Relaxed structures from a DFT study of these cases:
- MoCl5 adsorbed on a full inhibitor layer of hexanethiol (bound by HexSH + OH* → C6H13S* + H2O; 4.5 per nm²) on amorphous Al2O3 with 7.2 OH per nm²
- the reaction [C6H13S]* + MoCl5 → Cl* + [C6H13S]MoCl4 at a full inhibitor layer of hexanethiol (bound by HexSH + OH* → C6H13S* + H2O; 4.5 per nm²) on amorphous Al2O3 with 7.2 OH per nm²
- the reaction MoCl5 → MoCl4* + Cl* at a full inhibitor layer of hexanethiol (bound by HexSH + OH* → C6H13S* + H2O; 4.5 per nm²) on amorphous Al2O3 with 7.2 OH per nm²
- the reaction O-H* + MoCl5 → O-MoCl4* + HCl at a full inhibitor layer of hexanethiol (bound by HexSH + OH* → C6H13S* + H2O; 4.5 per nm²) on amorphous Al2O3 with 7.2 OH per nm²
- MoCl5 adsorbed on a full inhibitor layer of hexanethiol (bound by HexSH + OH* → C6H13S* + H2O; 4.5 per nm²), less one molecule per cell, on amorphous Al2O3 with 7.2 OH per nm²
- the reaction [C6H13S]* + MoCl5 → Cl* + [C6H13S]MoCl4 at a full inhibitor layer of hexanethiol (bound by HexSH + OH* → C6H13S* + H2O; 4.5 per nm²), less one molecule per cell, on amorphous Al2O3 with 7.2 OH per nm²
- the reaction MoCl5 → MoCl4* + Cl* at a full inhibitor layer of hexanethiol (bound by HexSH + OH* → C6H13S* + H2O; 4.5 per nm²), less one molecule per cell, on amorphous Al2O3 with 7.2 OH per nm²
- the reaction O-H* + MoCl5 → O-MoCl4* + HCl at a full inhibitor layer of hexanethiol (bound by HexSH + OH* → C6H13S* + H2O; 4.5 per nm²), less one molecule per cell, on amorphous Al2O3 with 7.2 OH per nm²

They can include metastable forms and reference structures, such as a clean host or a free molecule. Learned potentials proposed many of the starting structures, and made any amorphous part.

A slab (Al36C24Cl5H62MoO57S4, net moment 1 μB), relaxed in r2SCAN+rVV10 with the first 52 atoms held:
189
Lattice="10.3634 0 0 -0.0736 10.699 0 0 0 32.5" pbc="T T F"
H 0.559 4.656 6
H 9.607 0.713 6.199
H 5.632 10.403 6.731
O 0.467 5.129 6.829
O 9.748 10.666 6.761
H 9.216 6.821 7.071
O 5.081 10.394 7.52
H 5.85 3.325 7.611
H 1.074 0.032 7.696
O 8.667 6.339 7.703
O 9.895 2.857 7.856
O 7.309 9.059 7.923
O 7.394 1.112 8.008
O 5.21 2.731 8.013
O 2.407 3.369 8.13
Al 9.449 4.684 8.081
Al 1.776 5.05 8.104
O 2.843 6.349 8.106
Al 8.641 10.293 8.097
O 1.708 0.529 8.281
Al 1.059 2.227 8.485
Al 5.694 1.061 8.626
O 7.882 4.029 8.639
O 9.609 8.793 8.656
Al 8.473 2.212 8.85
Al 5.698 9.097 8.78
Al 8.071 7.672 8.858
O 3.776 9.044 9.201
Al 3.864 3.176 9.336
O 0.419 4.942 9.326
O 9.387 0.712 9.424
Al 3.141 7.388 9.432
O 4.031 1.361 9.509
O 6.329 7.542 9.528
Al 2.936 10.63 9.5
O 5.972 10.427 9.972
Al 6.879 4.149 10.114
O 0.801 2.328 10.245
O 5.134 4.168 10.174
Al 10.305 8.272 10.16
O 1.593 7.613 10.329
O 9.011 7.104 10.36
O 7.605 2.534 10.503
O 2.728 4.054 10.619
Al 0.226 0.58 10.739
O 4.096 6.629 10.674
Al 0.954 4.024 10.781
O 1.936 10.629 10.955
O 7.274 5.504 11.122
Al 5.875 6.843 11.183
O 9.971 9.604 11.252
Al 4.009 4.947 11.604
Al 5.91 10.105 11.649
Al 8.878 5.941 11.723
O 10.064 4.594 11.928
Al 1.989 7.222 12.046
Al 8.063 1.866 12.088
O 9.748 1.297 12.18
O 6.437 8.468 12.212
O 6.9 0.599 12.558
O 2.483 5.614 12.589
O 5.218 6.008 12.633
O 4.461 10.519 12.65
O 0.333 7.465 12.706
Al 2.591 10.44 12.687
O 4.492 3.609 12.793
Al 10.14 9.162 12.908
O 2.784 8.519 12.957
O 7.641 3.174 13.152
O 2.355 1.487 13.286
O 8.641 5.981 13.527
O 0.954 10.256 13.508
Al 0.442 1.28 13.676
Al 6.047 3.452 13.76
Al 9.643 4.409 13.829
Al 3.572 2.556 13.857
Al 7.145 8.518 13.916
Al 5.667 0.401 13.981
O 8.899 8.642 14.018
O 0.142 2.938 14.209
Al 2.251 5.303 14.324
Al 5.153 6.206 14.347
O 5.185 1.989 14.484
Al 9.944 7.04 14.472
O 0.576 5.542 14.564
Al 2.71 8.209 14.713
O 6.494 7.209 14.835
O 6.79 10.063 14.806
O 9.522 0.849 14.883
O 6.024 4.765 14.908
O 3.446 6.569 14.882
O 2.823 3.751 14.961
O 1.017 8.053 15.31
O 8.653 4.171 15.415
Al 7.571 5.625 15.448
S 3.791 9.953 15.509
Al 8.274 0.009 15.736
Al 9.382 2.557 15.704
H 2.22 3.378 15.707
O 8.934 6.732 15.967
H 0.686 8.689 15.97
O 7.894 1.638 16.416
H 8.759 7.404 16.648
H 7.16 2.012 16.937
S 0.968 2.401 16.954
H 2.006 10.404 17.046
C 3.093 10.399 17.15
H 3.473 0.736 17.299
S 9.001 9.409 17.359
Cl 6.417 6.097 17.565
H 5.628 9.231 17.678
Cl 5.412 2.797 17.759
H 3.328 8.461 18.078
C 3.583 9.511 18.271
H 10.016 5.356 18.361
C 5.078 9.638 18.534
H 5.408 0.006 18.607
H 9.451 0.755 18.569
C 1.062 2.855 18.72
H 1.483 3.86 18.778
C 8.801 10.554 18.788
H 7.82 0.129 18.856
S 8.229 3.917 18.931
H 0.039 2.888 19.097
H 8.675 6.265 19.071
H 2.899 1.825 19.202
Cl 3.849 5.263 19.192
C 9.301 5.381 19.189
H 3.02 9.808 19.164
Mo 6.045 4.393 19.423
H 1.434 0.906 19.558
C 1.876 1.91 19.587
H 0.9 6.968 19.791
H 5.093 7.906 19.802
H 6.594 8.802 19.814
C 5.506 8.922 19.809
H -0.038 9.647 20
C 9.263 9.91 20.077
H 8.722 8.97 20.229
C 10.012 5.375 20.536
H 0.334 4.53 20.585
C 0.428 6.676 20.737
C 1.925 2.43 21.022
H 2.468 3.383 21.026
Cl 6.608 5.974 20.979
H 10.086 7.472 20.99
H 9.643 1.077 21.108
Cl 5.615 2.869 21.058
C 5.07 9.639 21.081
H 3.982 9.756 21.083
H 5.481 10.658 21.07
C 9.106 0.133 21.266
H 8.042 0.394 21.312
H 9.282 5.242 21.337
H 0.908 2.653 21.369
H 2.275 5.878 21.502
H 3.547 1.157 21.615
C 1.499 6.582 21.821
H 1.996 7.557 21.909
C 2.579 1.479 22.009
H 1.97 0.57 22.109
H 5.028 7.937 22.421
H 6.571 8.786 22.396
C 5.487 8.926 22.358
H 0.139 9.84 22.479
C 9.475 10.208 22.585
H 8.857 9.324 22.792
H 0.551 5.158 23.13
H 7.653 1.552 23.25
C 0.973 6.167 23.189
H 5.191 9.492 23.244
H 3.386 3.021 23.256
C 2.788 2.111 23.379
H 0.147 6.829 23.479
H 10.124 1.328 23.568
C 9.473 0.469 23.769
H 1.822 2.435 23.784
H 4.476 0.91 24
H 2.887 5.538 23.982
C 8.06 0.957 24.07
H 7.385 0.113 24.234
C 2.061 6.198 24.254
C 3.478 1.174 24.359
H 2.47 7.205 24.365
H 2.913 0.245 24.478
H 9.811 10.675 24.655
H 8.04 1.58 24.965
H 1.684 5.881 25.228
H 3.588 1.627 25.345

A slab (Al36C18ClH49O57S3), relaxed in r2SCAN+rVV10 with the first 52 atoms held:
164
Lattice="10.3634 0 0 -0.0736 10.699 0 0 0 32.5" pbc="T T F"
H 0.559 4.656 6
H 9.607 0.713 6.199
H 5.632 10.403 6.731
O 0.467 5.129 6.829
O 9.748 10.666 6.761
H 9.216 6.821 7.071
O 5.081 10.394 7.52
H 5.85 3.325 7.611
H 1.074 0.032 7.696
O 8.667 6.339 7.703
O 9.895 2.857 7.856
O 7.309 9.059 7.923
O 7.394 1.112 8.008
O 5.21 2.731 8.013
O 2.407 3.369 8.13
Al 9.449 4.684 8.081
Al 1.776 5.05 8.104
O 2.843 6.349 8.106
Al 8.641 10.293 8.097
O 1.708 0.529 8.281
Al 1.059 2.227 8.485
Al 5.694 1.061 8.626
O 7.882 4.029 8.639
O 9.609 8.793 8.656
Al 8.473 2.212 8.85
Al 5.698 9.097 8.78
Al 8.071 7.672 8.858
O 3.776 9.044 9.201
Al 3.864 3.176 9.336
O 0.419 4.942 9.326
O 9.387 0.712 9.424
Al 3.141 7.388 9.432
O 4.031 1.361 9.509
O 6.329 7.542 9.528
Al 2.936 10.63 9.5
O 5.972 10.427 9.972
Al 6.879 4.149 10.114
O 0.801 2.328 10.245
O 5.134 4.168 10.174
Al 10.305 8.272 10.16
O 1.593 7.613 10.329
O 9.011 7.104 10.36
O 7.605 2.534 10.503
O 2.728 4.054 10.619
Al 0.226 0.58 10.739
O 4.096 6.629 10.674
Al 0.954 4.024 10.781
O 1.936 10.629 10.955
O 7.274 5.504 11.122
Al 5.875 6.843 11.183
O 9.971 9.604 11.252
Al 4.009 4.947 11.604
Al 8.888 5.922 11.704
Al 5.903 10.097 11.652
O 10.056 4.544 11.929
Al 1.986 7.246 12.048
Al 8.046 1.859 12.085
O 9.742 1.308 12.197
O 6.416 8.456 12.224
O 6.879 0.604 12.563
O 2.48 5.639 12.568
O 5.22 6 12.639
O 4.44 10.523 12.632
O 0.335 7.474 12.702
Al 2.572 10.423 12.683
O 4.515 3.597 12.769
Al 10.113 9.146 12.913
O 2.772 8.534 12.986
O 7.65 3.169 13.155
O 2.343 1.446 13.307
O 8.654 5.991 13.463
O 0.918 10.248 13.536
Al 0.394 1.259 13.705
Al 3.559 2.558 13.798
Al 6.052 3.451 13.769
Al 9.584 4.394 13.836
Al 7.112 8.463 13.945
Al 5.619 0.39 13.978
O 8.866 8.638 14.021
O 0.201 2.931 14.321
Al 2.224 5.349 14.295
Al 5.154 6.192 14.355
O 5.145 1.986 14.49
O 0.541 5.523 14.542
Al 9.882 7.005 14.457
Al 2.699 8.22 14.749
H 1.626 3.328 14.826
O 2.593 3.689 14.792
O 6.728 10.035 14.796
O 9.446 0.88 14.917
O 5.966 4.736 14.944
O 3.434 6.565 14.883
O 6.427 7.214 14.923
O 0.994 8.026 15.305
O 8.593 4.131 15.381
Al 7.483 5.515 15.737
S 3.821 9.895 15.705
Al 8.117 10.694 15.742
Al 9.302 2.548 15.778
O 8.883 6.691 15.948
H 0.657 8.58 16.034
H 1.558 10.681 16.169
O 7.711 1.622 16.386
H 2.86 1.213 16.484
C 2.608 0.158 16.626
H 8.762 7.338 16.664
H 7.017 1.974 16.946
S 8.956 9.366 17.314
S 0.35 2.595 17.508
Cl 6.789 5.432 17.794
C 2.539 10.511 18.104
H 2.428 9.427 18.232
H 4.674 10.618 18.301
H 1.721 0.285 18.527
H 9.485 4.361 18.625
H 3.896 1.399 18.748
C 3.863 0.304 18.823
H 9.576 0.458 18.815
H 7.848 0.069 18.883
H 8.752 2.788 18.924
C 9.707 3.319 18.86
C 8.778 10.34 18.862
H 9.966 8.96 20.007
H 1.038 3.745 20.104
H 8.238 8.669 20.1
C 8.994 9.46 20.081
C 0.093 3.195 20.174
H 0.367 2.145 20.329
C 3.863 10.593 20.291
H 3.875 9.499 20.364
H 4.892 0.235 20.707
H 1.846 0.049 20.803
H 2.749 1.535 21.012
C 2.806 0.45 21.151
H 9.44 4.762 21.252
H 8.072 0.163 21.37
H 9.816 0.322 21.364
H 8.677 3.19 21.386
C 9.652 3.692 21.368
C 8.929 10.284 21.363
H 9.876 8.752 22.53
C 2.981 0.125 22.628
C 9.02 9.43 22.623
C 0.005 3.445 22.69
H 1.009 3.887 22.651
H 8.129 8.794 22.69
H 0.158 2.365 22.816
H 2.931 9.743 22.793
H 3.919 0.535 23.01
H 2.17 0.538 23.231
H 8.006 1.266 23.399
H 9.529 5.075 23.81
H 10.168 0.117 23.869
H 8.604 3.593 23.907
C 9.625 3.988 23.903
C 9.162 10.242 23.908
C 8.069 0.49 24.164
H 7.046 10.647 24.166
H 9.265 9.554 24.752
H 8.169 0.991 25.128
C 10.316 3.639 25.214
H 0.965 4.049 25.244
H 0.033 2.556 25.333
H 9.772 4.031 26.076

A slab (Al36C24H62O57S4), relaxed in r2SCAN+rVV10 with the first 52 atoms held:
183
Lattice="10.3634 0 0 -0.0736 10.699 0 0 0 32.5" pbc="T T F"
H 0.559 4.656 6
H 9.607 0.713 6.199
H 5.632 10.403 6.731
O 0.467 5.129 6.829
O 9.748 10.666 6.761
H 9.216 6.821 7.071
O 5.081 10.394 7.52
H 5.85 3.325 7.611
H 1.074 0.032 7.696
O 8.667 6.339 7.703
O 9.895 2.857 7.856
O 7.309 9.059 7.923
O 7.394 1.112 8.008
O 5.21 2.731 8.013
O 2.407 3.369 8.13
Al 9.449 4.684 8.081
Al 1.776 5.05 8.104
O 2.843 6.349 8.106
Al 8.641 10.293 8.097
O 1.708 0.529 8.281
Al 1.059 2.227 8.485
Al 5.694 1.061 8.626
O 7.882 4.029 8.639
O 9.609 8.793 8.656
Al 8.473 2.212 8.85
Al 5.698 9.097 8.78
Al 8.071 7.672 8.858
O 3.776 9.044 9.201
Al 3.864 3.176 9.336
O 0.419 4.942 9.326
O 9.387 0.712 9.424
Al 3.141 7.388 9.432
O 4.031 1.361 9.509
O 6.329 7.542 9.528
Al 2.936 10.63 9.5
O 5.972 10.427 9.972
Al 6.879 4.149 10.114
O 0.801 2.328 10.245
O 5.134 4.168 10.174
Al 10.305 8.272 10.16
O 1.593 7.613 10.329
O 9.011 7.104 10.36
O 7.605 2.534 10.503
O 2.728 4.054 10.619
Al 0.226 0.58 10.739
O 4.096 6.629 10.674
Al 0.954 4.024 10.781
O 1.936 10.629 10.955
O 7.274 5.504 11.122
Al 5.875 6.843 11.183
O 9.971 9.604 11.252
Al 4.009 4.947 11.604
Al 5.906 10.112 11.648
Al 8.891 5.929 11.699
O 10.031 4.514 11.919
Al 1.964 7.221 12.045
Al 8.062 1.869 12.081
O 9.759 1.311 12.223
O 6.437 8.48 12.193
O 6.872 0.641 12.547
O 2.457 5.622 12.562
O 5.219 5.991 12.645
O 4.449 10.516 12.635
O 4.555 3.568 12.727
O 0.289 7.428 12.67
Al 2.584 10.398 12.686
Al 10.094 9.101 12.908
O 2.744 8.515 12.976
O 7.718 3.199 13.172
O 2.36 1.408 13.338
O 8.607 5.952 13.452
O 0.907 10.198 13.539
Al 0.443 1.199 13.706
Al 6.067 3.487 13.738
Al 3.555 2.596 13.817
Al 9.494 4.348 13.789
Al 7.063 8.516 13.936
Al 5.619 0.421 13.974
O 8.839 8.602 14.029
O 0.282 2.916 14.309
Al 2.195 5.299 14.304
Al 5.128 6.238 14.366
O 5.181 2.021 14.496
O 0.481 5.47 14.525
Al 9.814 6.944 14.452
H 1.216 3.263 14.602
Al 2.657 8.189 14.74
O 2.634 3.707 14.759
O 6.784 10.129 14.79
O 6.036 4.789 14.934
O 3.382 6.551 14.882
O 6.17 7.46 14.914
O 9.499 0.914 14.962
O 0.938 7.977 15.289
O 8.651 4.012 15.413
S 3.839 9.86 15.649
Al 8.23 0.002 15.758
Al 9.371 2.492 15.917
Al 7.504 5.261 15.913
O 8.732 6.61 15.947
H 0.579 8.58 15.968
H 2.804 1.225 16.213
O 7.843 1.578 16.574
H 8.599 7.317 16.603
H 1.715 10.546 16.619
C 2.81 0.23 16.665
H 7.128 1.953 17.095
S 9.019 9.308 17.271
H 5.344 0.553 17.436
S 0.565 2.58 17.501
H 4.571 2.051 17.961
S 6.697 4.991 17.971
C 3.323 0.302 18.093
C 4.683 0.985 18.199
H 3.307 9.988 18.508
H 8.859 5.907 18.583
H 8.592 0.448 18.747
H 2.576 0.857 18.667
H 7.564 7.084 18.782
C 9.164 10.272 18.829
H 10.193 10.633 18.885
H 9.953 4.182 19.015
C 7.842 6.042 18.956
H 9.119 2.636 19.14
C 10.104 3.103 19.05
C 5.345 0.812 19.563
H 6.326 1.308 19.558
H 5.466 10.443 19.729
H 9.382 8.513 20.044
H 7.743 9.136 19.966
C 8.794 9.437 20.04
H 1.629 3.135 20.067
C 0.622 2.737 20.234
H 0.729 1.647 20.282
C 7.775 5.723 20.441
H 4.381 2.434 20.592
H 7.941 4.651 20.579
H 5.63 5.66 20.61
H 3.54 0.904 20.745
C 4.536 1.358 20.735
H 8.609 6.235 20.94
H 6.339 7.228 20.944
C 6.473 6.152 21.107
H 8.551 0.445 21.312
C 9.024 10.194 21.343
H 10.087 10.452 21.431
H 0.054 4.353 21.536
C 0.084 3.257 21.56
H 9.408 2.93 21.691
C 5.222 1.096 22.067
H 6.222 1.537 22.086
H 5.333 0.022 22.24
H 5.484 3.939 22.442
H 7.231 3.849 22.486
H 9.063 8.387 22.492
H 7.519 9.215 22.532
H 1.97 3.013 22.571
C 6.437 5.852 22.603
C 8.603 9.38 22.563
H 0.835 1.704 22.843
C 0.909 2.796 22.754
H 4.661 1.514 22.906
C 6.37 4.364 22.926
H 5.569 6.348 23.053
H 7.321 6.29 23.085
H 8.555 1.382 23.432
C 8.986 10.012 23.899
H 10.07 10.176 23.916
H 0.639 4.522 24.002
C 0.483 3.44 24.068
H 7.256 0.476 24.204
C 8.338 0.624 24.188
H 9.769 3.296 24.207
C 6.329 4.077 24.421
H 6.276 3.005 24.621
H 8.773 9.301 24.702
H 7.223 4.463 24.917
H 5.462 4.55 24.889
H 8.634 1.035 25.156
H 2.314 3.028 25.153
C 1.236 2.88 25.266
H 1.06 1.806 25.367
H 0.93 3.358 26.197
